Relaxed structures from a DFT study of the (42-63) twin boundary in WC-type MoP

They can include metastable forms and reference structures, such as a clean host or a free molecule. Learned potentials proposed many of the starting structures, and made any amorphous part.

One form of the boundary (50 Mo and 50 P atoms), relaxed in r2SCAN:
100
Lattice="7.1379 0 0 0.7332 8.5282 0 0 0 24.2528" pbc="T T T"
P 4.722 1.464 0.015
Mo 3.305 3.436 0.4
P 1.895 7.247 0.492
Mo 6.877 0.692 0.874
P 5.46 4.484 0.944
P 1.891 1.728 1.434
Mo 4.056 6.455 1.359
Mo 0.455 3.696 1.815
P 6.219 7.489 1.884
Mo 4.039 0.915 2.31
P 2.607 4.736 2.333
P 6.161 1.977 2.84
Mo 1.222 6.683 2.77
Mo 4.715 3.937 3.24
P 3.364 7.741 3.364
Mo 1.163 1.145 3.683
P 6.892 4.994 3.86
Mo 5.557 6.921 4.173
P 3.293 2.188 4.279
Mo 1.859 4.228 4.54
P 7.683 7.919 4.772
Mo 5.461 1.351 5.086
P 3.954 5.261 5.185
P 0.237 2.697 5.5
Mo 2.627 7.159 5.561
Mo 3.943 3.227 6.423
P 5.742 7.881 6.423
Mo 7.389 6.1 6.79
P 1.841 2.258 6.973
P 5.33 5.004 7.366
Mo 3.116 0.296 7.474
Mo 6.755 3.083 7.841
P 1.721 7.755 7.824
Mo 3.183 5.832 8.264
P 4.653 2.003 8.388
Mo 6 0.03 8.755
P 1.058 4.803 8.752
Mo 2.476 2.832 9.226
P 4.59 7.49 9.329
Mo 6.051 5.558 9.656
P 0.298 1.744 9.754
P 3.91 4.539 10.234
Mo 2.461 8.316 10.155
Mo 5.298 2.568 10.655
P 7.449 7.297 10.704
Mo 1.747 5.343 11.081
P 3.149 1.518 11.191
P 6.738 4.302 11.647
Mo 5.305 8.084 11.59
Mo 0.996 2.319 12.04
P 3.149 7.064 12.141
Mo 4.566 5.092 12.526
P 5.976 1.281 12.619
Mo 0.994 7.836 13
P 2.412 4.044 13.07
Mo 3.815 2.073 13.486
P 5.98 6.8 13.56
Mo 7.416 4.832 13.942
P 1.652 1.039 14.01
Mo 3.832 7.614 14.436
P 5.264 3.792 14.46
Mo 6.649 1.845 14.896
P 1.71 6.551 14.967
Mo 3.156 4.591 15.366
P 4.507 0.787 15.49
Mo 6.708 7.383 15.809
P 0.979 3.534 15.987
Mo 2.314 1.607 16.299
P 4.578 6.34 16.406
Mo 6.012 4.3 16.666
P 0.188 0.609 16.898
Mo 2.41 7.177 17.213
P 3.917 3.267 17.311
P 7.634 5.831 17.626
Mo 5.244 1.369 17.687
P 2.129 0.648 18.549
Mo 3.928 5.302 18.55
Mo 0.482 2.428 18.916
P 6.03 6.27 19.099
P 2.541 3.524 19.493
Mo 4.755 8.232 19.6
P 6.15 0.773 19.95
Mo 1.116 5.446 19.968
Mo 4.688 2.696 20.391
P 3.219 6.525 20.515
P 6.813 3.725 20.878
Mo 1.871 8.498 20.882
Mo 5.395 5.696 21.353
P 3.281 1.039 21.455
Mo 1.82 2.97 21.783
P 7.573 6.784 21.88
Mo 5.41 0.212 22.281
P 3.961 3.989 22.36
P 0.422 1.231 22.83
Mo 2.573 5.96 22.782
Mo 6.124 3.185 23.207
P 4.722 7.011 23.317
Mo 2.566 0.444 23.717
P 1.133 4.226 23.773
Mo 6.876 6.209 24.166

One form of the boundary (50 Mo and 50 P atoms), relaxed in r2SCAN:
100
Lattice="7.1379 0 0 0.7332 8.5282 0 0 0 24.3464" pbc="T T T"
P 3.392 1.629 0.033
Mo 1.975 3.605 0.444
P 7.719 7.382 0.53
Mo 5.554 0.81 0.887
P 4.133 4.657 0.992
P 0.559 1.881 1.438
Mo 2.712 6.614 1.405
Mo 6.286 3.857 1.862
P 4.851 7.636 1.936
Mo 2.706 1.066 2.311
P 1.288 4.879 2.456
P 4.873 2.143 2.78
Mo 7 6.827 2.824
Mo 3.427 4.059 3.26
P 1.996 7.893 3.545
Mo 7.007 1.317 3.681
P 5.582 5.107 3.892
Mo 4.155 7.123 4.179
P 1.968 2.314 4.306
Mo 0.55 4.312 4.768
P 6.233 8.128 4.806
Mo 4.199 1.585 4.969
P 2.782 5.405 5.129
P 6.429 2.499 5.785
Mo 1.68 0.391 6.064
Mo 4.705 4.354 6.056
P 7.477 7.808 6.536
P 3.121 2.2 6.987
Mo 1.649 5.93 7.066
Mo 4.47 0.105 7.388
P 6.667 4.939 7.361
Mo 0.856 2.901 7.809
P 3.154 7.607 7.953
P 5.918 1.835 8.415
Mo 4.546 5.677 8.44
Mo 0.979 8.441 8.798
P 2.37 4.615 8.923
Mo 3.774 2.664 9.298
P 5.968 7.389 9.377
P 1.636 1.617 9.829
Mo 7.355 5.407 9.774
Mo 3.8 8.197 10.236
P 5.203 4.377 10.333
Mo 6.622 2.416 10.704
P 1.642 7.144 10.776
Mo 3.059 5.169 11.198
P 4.482 1.381 11.283
P 0.904 4.139 11.744
Mo 6.63 7.945 11.661
Mo 2.316 2.166 12.136
P 4.479 6.899 12.207
Mo 5.897 4.923 12.617
P 0.152 1.147 12.703
Mo 2.318 7.718 13.06
P 3.738 3.871 13.165
Mo 5.159 1.914 13.578
P 7.312 6.647 13.611
Mo 1.585 4.672 14.035
P 3.02 0.892 14.109
Mo 5.165 7.462 14.484
P 6.583 3.649 14.629
Mo 0.871 1.701 14.997
P 2.998 6.385 14.953
Mo 4.444 4.469 15.433
P 5.875 0.635 15.718
Mo 0.864 7.212 15.854
P 2.289 3.421 16.066
Mo 3.716 1.405 16.352
P 5.903 6.214 16.479
Mo 7.322 4.216 16.941
P 1.638 0.4 16.979
Mo 3.673 6.943 17.143
P 5.089 3.123 17.302
P 1.442 6.029 17.958
Mo 3.166 4.174 18.229
Mo 6.191 8.138 18.237
P 0.394 0.72 18.709
Mo 6.222 2.598 19.239
P 4.75 6.328 19.16
P 1.204 3.59 19.534
Mo 3.401 8.423 19.561
Mo 7.015 5.627 19.982
P 4.717 0.921 20.126
Mo 3.325 2.851 20.613
P 1.953 6.693 20.588
Mo 6.892 0.087 20.971
P 5.501 3.913 21.096
Mo 4.097 5.864 21.472
P 1.903 1.139 21.551
Mo 0.517 3.121 21.947
P 6.235 6.911 22.003
Mo 4.071 0.331 22.409
P 2.668 4.152 22.506
P 6.23 1.385 22.949
Mo 1.249 6.113 22.877
Mo 4.812 3.359 23.371
P 3.389 7.148 23.456
Mo 1.242 0.583 23.834
P 6.967 4.39 23.917
Mo 5.556 6.363 24.31

One form of the boundary (102 Mo and 102 P atoms), relaxed in r2SCAN:
204
Lattice="14.2758 0 0 0.7332 8.5282 0 0 0 24.715" pbc="T T T"
Mo 2.457 4.192 0.217
Mo 9.589 4.178 0.268
P 1.049 7.989 0.311
P 8.189 7.981 0.333
Mo 6.023 1.424 0.732
Mo 13.156 1.428 0.717
P 4.61 5.236 0.781
P 11.736 5.236 0.835
P 1.044 2.464 1.246
Mo 3.205 7.216 1.191
Mo 10.339 7.205 1.236
P 8.177 2.443 1.282
Mo 13.896 4.422 1.646
Mo 6.756 4.408 1.66
P 5.361 8.235 1.759
P 12.503 8.23 1.779
Mo 3.181 1.66 2.13
P 1.787 5.495 2.139
Mo 10.315 1.645 2.171
P 8.913 5.479 2.213
Mo 14.655 7.445 2.625
Mo 7.513 7.457 2.637
P 5.291 2.715 2.719
P 12.459 2.718 2.688
Mo 3.917 4.705 3.045
Mo 11.039 4.67 3.116
P 2.526 8.484 3.257
P 9.664 8.474 3.314
Mo 0.338 1.889 3.512
P 6.077 5.749 3.536
P 13.187 5.744 3.54
Mo 7.414 1.869 3.561
P 2.452 2.99 4.005
Mo 4.659 7.682 4.027
P 9.59 2.915 4.098
Mo 11.804 7.651 4.063
Mo 1.031 4.91 4.338
Mo 8.194 4.815 4.419
P 6.032 0.203 4.639
P 13.227 0.179 4.665
Mo 11.791 2.074 4.885
Mo 4.432 2.196 5.033
P 3.156 6.001 5.011
P 10.24 5.963 5.211
P 6.766 3.144 5.583
P 13.985 3.163 5.562
Mo 12.525 5.215 5.74
Mo 5.372 5.268 5.742
Mo 1.851 7.924 5.659
Mo 8.98 8.008 5.711
Mo 10.176 3.65 6.38
P 2.504 1.321 6.548
P 3.435 3.971 6.503
P 14.01 7.024 6.513
P 6.789 7.196 6.499
P 9.733 1.34 6.723
Mo 1.217 5.142 7.045
Mo 8.267 5.394 7.104
Mo 11.909 7.995 7.284
Mo 4.727 8.092 7.303
P 13.273 4.158 7.691
P 6.183 4.26 7.728
Mo 0.48 2.315 7.833
Mo 7.621 2.365 7.832
P 2.62 6.986 7.897
P 9.754 7.081 7.928
P 5.455 1.324 8.293
P 12.616 1.253 8.264
Mo 4.025 5.05 8.515
Mo 11.155 5.116 8.464
Mo 14.749 7.792 8.747
Mo 7.59 7.881 8.771
P 9.031 4.021 8.93
P 1.88 3.937 9.012
Mo 10.436 2.056 9.167
Mo 3.323 2.042 9.289
P 12.619 6.823 9.352
P 5.473 6.85 9.357
P 1.176 0.984 9.798
P 8.317 1.035 9.813
Mo 14.018 4.823 9.827
Mo 6.887 4.874 9.867
Mo 3.316 7.587 10.209
Mo 10.455 7.611 10.209
P 11.85 3.751 10.318
P 4.72 3.745 10.388
Mo 13.297 1.789 10.644
Mo 6.171 1.812 10.686
P 1.172 6.555 10.777
P 8.312 6.597 10.784
P 11.139 0.8 11.217
Mo 2.572 4.577 11.235
Mo 9.712 4.594 11.198
P 4.002 0.796 11.259
Mo 13.289 7.353 11.637
P 0.424 3.507 11.746
Mo 6.152 7.367 11.657
P 7.57 3.533 11.764
Mo 1.846 1.563 12.13
Mo 8.985 1.577 12.127
P 4.011 6.321 12.221
P 11.136 6.316 12.2
Mo 12.552 4.337 12.574
Mo 5.42 4.351 12.626
P 6.82 0.548 12.69
P 13.96 0.539 12.669
P 10.399 3.292 13.139
Mo 1.853 7.1 13.074
Mo 8.986 7.105 13.09
P 3.273 3.292 13.192
Mo 11.804 1.312 13.548
Mo 4.67 1.323 13.594
P 6.832 6.085 13.639
P 13.965 6.064 13.603
Mo 1.113 4.106 14.004
Mo 8.253 4.12 14.018
P 2.506 0.298 14.137
P 9.648 0.294 14.116
P 13.222 3.033 14.496
Mo 4.694 6.883 14.528
Mo 11.828 6.868 14.488
P 6.096 3.049 14.571
Mo 0.354 1.083 14.982
Mo 7.496 1.071 14.994
P 2.55 5.81 15.046
P 9.718 5.813 15.077
Mo 11.092 3.823 15.403
Mo 3.97 3.858 15.474
P 12.483 0.044 15.615
P 5.345 0.054 15.671
P 1.822 2.784 15.898
P 8.932 2.779 15.893
Mo 14.671 6.639 15.869
Mo 7.595 6.659 15.919
Mo 10.35 0.846 16.384
Mo 3.205 0.877 16.42
P 12.557 5.538 16.362
P 5.419 5.613 16.455
Mo 13.978 3.618 16.695
Mo 6.815 3.714 16.777
P 1.782 8.349 17.022
P 8.977 8.325 16.996
Mo 3.217 6.454 17.242
P 11.853 2.527 17.369
Mo 10.577 6.332 17.39
P 4.769 2.565 17.569
P 1.024 5.365 17.92
P 8.243 5.385 17.941
Mo 13.158 0.605 18.016
Mo 6.029 0.52 18.068
Mo 2.484 3.314 18.097
Mo 9.637 3.26 18.099
Mo 4.833 4.878 18.738
P 8.22 1.332 18.856
P 0.999 1.504 18.87
P 11.574 4.557 18.861
P 12.505 7.207 18.905
P 5.276 7.188 19.08
Mo 13.792 3.386 19.402
Mo 6.742 3.134 19.461
Mo 3.1 0.533 19.642
Mo 10.282 0.437 19.661
P 1.736 4.371 20.049
P 8.826 4.268 20.085
Mo 7.388 6.163 20.189
Mo 14.529 6.213 20.191
P 5.255 1.447 20.286
P 12.389 1.543 20.254
P 2.393 7.276 20.621
P 9.554 7.205 20.651
Mo 3.854 3.413 20.821
Mo 10.984 3.478 20.873
Mo 7.419 0.647 21.128
Mo 0.26 0.737 21.105
P 5.978 4.507 21.288
P 13.129 4.591 21.37
Mo 4.573 6.472 21.525
Mo 11.686 6.486 21.647
P 2.39 1.705 21.71
P 9.536 1.678 21.714
Mo 0.991 3.705 22.184
Mo 8.122 3.654 22.225
P 6.692 7.493 22.171
P 13.833 7.545 22.156
Mo 4.554 0.917 22.566
Mo 11.693 0.941 22.566
P 3.159 4.777 22.676
P 10.289 4.783 22.746
Mo 1.712 6.739 23.002
Mo 8.838 6.716 23.044
P 6.697 1.931 23.142
P 13.837 1.973 23.134
Mo 5.297 3.934 23.556
Mo 12.437 3.952 23.592
P 3.87 7.728 23.575
P 11.007 7.732 23.616
Mo 1.72 1.175 23.994
Mo 8.857 1.162 24.015
P 7.439 4.996 24.121
P 14.585 5.021 24.104
Mo 6.024 6.952 24.484
Mo 13.163 6.965 24.488
P 3.873 2.212 24.558
P 10.998 2.207 24.578

One form of the boundary (50 Mo and 50 P atoms), relaxed in r2SCAN:
100
Lattice="7.1379 0 0 0.7332 8.5282 0 0 0 24.4412" pbc="T T T"
Mo 2.46 4.191 0.169
P 1.067 7.995 0.264
Mo 6.039 1.438 0.685
P 4.609 5.229 0.756
P 1.069 2.465 1.216
Mo 3.217 7.212 1.159
Mo 6.761 4.413 1.589
P 5.364 8.246 1.716
Mo 3.198 1.672 2.115
P 1.805 5.49 2.105
Mo 7.53 7.469 2.553
P 5.316 2.718 2.683
Mo 3.91 4.683 3.061
P 2.544 8.488 3.222
P 6.061 5.773 3.442
Mo 0.336 1.902 3.472
Mo 4.659 7.651 3.978
P 2.513 2.948 4.088
Mo 1.038 4.873 4.284
P 6.047 0.217 4.52
Mo 4.583 2.09 4.972
P 3.095 5.853 5.239
P 6.79 3.216 5.462
Mo 5.391 5.284 5.63
Mo 1.836 8.002 5.562
P 6.811 7.132 6.355
P 2.601 1.459 6.51
Mo 1.134 5.326 6.888
Mo 4.727 8.074 7.136
P 6.089 4.158 7.529
Mo 0.446 2.323 7.669
P 2.599 7.053 7.745
P 5.446 1.287 8.128
Mo 4.017 5.109 8.251
Mo 7.584 7.837 8.598
P 1.912 3.991 8.72
Mo 3.295 2.041 9.069
P 5.446 6.808 9.175
P 1.165 0.994 9.639
Mo 6.886 4.836 9.637
Mo 3.302 7.587 10.033
P 4.702 3.762 10.128
Mo 6.145 1.806 10.484
P 1.163 6.558 10.6
Mo 2.571 4.578 11.006
P 3.982 0.79 11.057
Mo 6.133 7.347 11.462
P 0.431 3.518 11.552
Mo 1.834 1.564 11.943
P 3.989 6.306 12.034
Mo 5.411 4.337 12.39
P 6.804 0.533 12.484
Mo 1.832 7.09 12.906
P 3.262 3.299 12.976
Mo 4.654 1.316 13.38
P 6.802 6.063 13.436
Mo 1.11 4.116 13.81
P 2.507 0.283 13.937
P 6.066 3.038 14.326
Mo 4.673 6.856 14.336
Mo 0.341 1.059 14.774
P 2.555 5.811 14.903
Mo 3.961 3.845 15.282
P 5.327 0.04 15.442
P 1.81 2.755 15.662
Mo 7.535 6.626 15.692
Mo 3.212 0.877 16.198
P 5.358 5.58 16.308
Mo 6.833 3.655 16.505
P 1.824 8.312 16.741
Mo 3.288 6.439 17.193
P 4.776 2.675 17.46
P 1.081 5.312 17.683
Mo 6.035 0.526 17.782
Mo 2.48 3.244 17.85
P 1.06 1.397 18.576
P 5.27 7.069 18.73
Mo 6.738 3.202 19.108
Mo 3.144 0.454 19.356
P 1.782 4.37 19.75
Mo 7.425 6.205 19.89
P 5.272 1.475 19.966
P 2.425 7.241 20.348
Mo 3.854 3.42 20.471
Mo 0.287 0.692 20.819
P 5.959 4.537 20.941
Mo 4.576 6.487 21.29
P 2.425 1.72 21.396
Mo 0.985 3.693 21.857
P 6.706 7.534 21.86
Mo 4.569 0.941 22.254
P 3.169 4.766 22.349
Mo 1.726 6.722 22.704
P 6.708 1.97 22.82
Mo 5.3 3.95 23.226
P 3.889 7.738 23.277
Mo 1.738 1.181 23.683
P 7.44 5.01 23.772
Mo 6.038 6.964 24.164
P 3.882 2.222 24.255

The cleaved cell (50 Mo and 50 P atoms, net moment 1.5 μB), relaxed in r2SCAN:
100
Lattice="7.1379 0 0 0.7332 8.5282 0 0 0 37.2528" pbc="T T F"
P 5.776 7.802 6.948
Mo 3.728 3.396 7.207
P 1.632 2.233 7.353
Mo 7.395 6.18 7.534
P 5.287 5.116 7.738
Mo 3.185 0.327 7.94
P 1.822 7.83 8.262
Mo 6.718 3.134 8.384
P 4.664 1.989 8.81
Mo 3.194 5.848 8.811
Mo 6.031 0.017 9.215
P 1.077 4.756 9.284
Mo 2.474 2.79 9.694
P 4.614 7.521 9.804
Mo 6.063 5.56 10.123
P 0.298 1.763 10.22
Mo 2.467 8.347 10.641
P 3.895 4.541 10.716
Mo 5.312 2.585 11.12
P 7.474 7.283 11.187
Mo 1.751 5.33 11.587
P 3.169 1.538 11.679
P 6.737 4.309 12.14
Mo 5.316 8.098 12.068
Mo 1.001 2.327 12.528
P 3.16 7.072 12.624
Mo 4.564 5.096 13.02
P 5.981 1.293 13.095
Mo 1.002 7.842 13.484
P 2.41 4.044 13.57
Mo 3.819 2.08 13.975
P 5.98 6.81 14.042
Mo 7.414 4.839 14.436
P 1.654 1.045 14.495
Mo 3.835 7.618 14.925
P 5.265 3.796 14.951
Mo 6.652 1.849 15.381
P 1.71 6.56 15.451
Mo 3.158 4.598 15.858
P 4.51 0.791 15.976
Mo 6.712 7.39 16.296
P 0.981 3.539 16.476
Mo 2.316 1.612 16.788
P 4.583 6.348 16.895
Mo 6.014 4.305 17.156
P 0.189 0.616 17.383
Mo 2.415 7.183 17.696
P 3.919 3.271 17.803
P 7.637 5.839 18.111
Mo 5.244 1.372 18.176
P 2.129 0.648 19.037
Mo 3.93 5.307 19.037
Mo 0.482 2.429 19.402
P 6.032 6.274 19.585
P 2.54 3.529 19.979
Mo 4.758 8.236 20.087
P 6.152 0.781 20.442
Mo 1.115 5.449 20.453
Mo 4.687 2.704 20.875
P 3.218 6.529 21
P 6.815 3.727 21.364
Mo 1.873 8.502 21.372
Mo 5.396 5.697 21.838
P 3.283 1.041 21.945
Mo 1.821 2.969 22.27
P 7.574 6.786 22.368
Mo 5.414 0.217 22.769
P 3.964 3.992 22.847
P 0.429 1.232 23.328
Mo 2.573 5.964 23.265
Mo 6.127 3.188 23.697
P 4.727 7.017 23.796
Mo 2.572 0.449 24.208
P 1.134 4.235 24.254
Mo 6.872 6.211 24.651
P 4.732 1.466 24.755
Mo 3.304 3.436 25.139
P 1.888 7.242 25.241
Mo 6.885 0.683 25.625
P 5.454 4.489 25.689
Mo 4.051 6.466 26.087
P 1.892 1.733 26.197
Mo 0.46 3.703 26.542
P 6.203 7.474 26.652
Mo 4.047 0.918 27.037
P 2.614 4.74 27.074
Mo 1.21 6.689 27.529
P 6.179 1.989 27.568
Mo 4.731 3.906 27.97
P 3.366 7.768 28.065
Mo 1.169 1.133 28.423
P 6.904 4.93 28.586
Mo 5.454 6.838 28.856
P 3.337 2.114 29.14
Mo 1.92 4.192 29.278
P 7.523 7.882 29.619
Mo 5.568 1.425 29.718
P 4.009 5.207 30.037
Mo 2.565 7.046 30.098
P 0.324 2.665 30.305

The cleaved cell (50 Mo and 50 P atoms, net moment 0.9 μB), relaxed in r2SCAN:
100
Lattice="7.1379 0 0 0.7332 8.5282 0 0 0 37.2528" pbc="T T F"
P 2.106 4.912 6.718
P 5.81 7.762 7.159
Mo 3.787 3.414 7.317
P 1.685 2.22 7.553
Mo 7.497 6.093 7.706
P 5.361 5.093 7.969
Mo 3.214 0.323 8.133
P 1.821 7.853 8.531
Mo 6.748 3.147 8.582
P 4.69 1.987 9.022
Mo 3.189 5.807 8.955
Mo 6.046 0.02 9.453
P 1.061 4.761 9.564
Mo 2.504 2.794 9.876
P 4.614 7.505 10.002
P 0.33 1.771 10.425
Mo 6.053 5.569 10.372
P 3.91 4.532 10.915
Mo 2.483 8.344 10.866
Mo 5.33 2.572 11.323
P 7.48 7.288 11.408
Mo 1.764 5.335 11.81
P 3.183 1.542 11.88
Mo 5.325 8.095 12.28
P 6.747 4.303 12.365
Mo 1.016 2.325 12.74
P 3.171 7.07 12.839
Mo 4.581 5.094 13.225
P 5.993 1.292 13.304
Mo 1.016 7.843 13.698
P 2.426 4.043 13.785
Mo 3.835 2.081 14.184
P 5.995 6.809 14.253
P 1.672 1.046 14.707
Mo 7.431 4.838 14.652
Mo 3.851 7.62 15.137
P 5.276 3.799 15.162
Mo 6.669 1.852 15.59
P 1.727 6.56 15.665
Mo 3.173 4.598 16.074
P 4.528 0.793 16.189
Mo 6.727 7.39 16.507
P 0.997 3.54 16.693
Mo 2.333 1.613 16.999
P 4.596 6.349 17.104
Mo 6.03 4.308 17.368
P 0.206 0.618 17.592
Mo 2.429 7.188 17.909
P 3.936 3.276 18.018
P 0.514 5.843 18.324
Mo 5.264 1.378 18.387
Mo 3.95 5.317 19.25
P 2.14 0.656 19.252
Mo 0.5 2.445 19.611
P 6.051 6.292 19.797
P 2.558 3.543 20.189
Mo 4.776 8.253 20.3
P 6.173 0.793 20.654
Mo 1.134 5.465 20.666
Mo 4.708 2.717 21.084
P 3.239 6.546 21.21
P 6.834 3.742 21.573
Mo 1.892 8.519 21.587
Mo 5.414 5.711 22.047
P 3.306 1.057 22.16
Mo 1.839 2.985 22.479
P 7.594 6.803 22.583
Mo 5.436 0.241 22.988
P 3.982 4.007 23.052
P 0.451 1.253 23.541
Mo 2.594 5.98 23.472
Mo 6.143 3.203 23.901
P 4.753 7.036 24.007
Mo 2.594 0.471 24.423
P 1.15 4.25 24.464
Mo 6.898 6.23 24.874
P 4.75 1.486 24.982
Mo 3.323 3.458 25.338
P 1.915 7.271 25.44
Mo 6.906 0.698 25.833
P 5.466 4.509 25.893
Mo 4.068 6.495 26.291
P 1.902 1.759 26.425
Mo 0.48 3.732 26.747
P 6.209 7.518 26.866
Mo 4.051 0.941 27.265
P 2.65 4.774 27.258
Mo 1.212 6.69 27.69
P 6.197 2.012 27.757
Mo 4.751 3.929 28.143
P 3.356 7.739 28.356
Mo 1.208 1.177 28.681
P 6.804 4.956 28.876
Mo 5.517 6.94 29.034
P 3.409 2.225 29.382
Mo 1.882 4.285 29.449
P 7.667 7.831 29.848
Mo 5.624 1.408 29.902
Mo 2.549 6.44 30.203
P 0.335 2.677 30.535
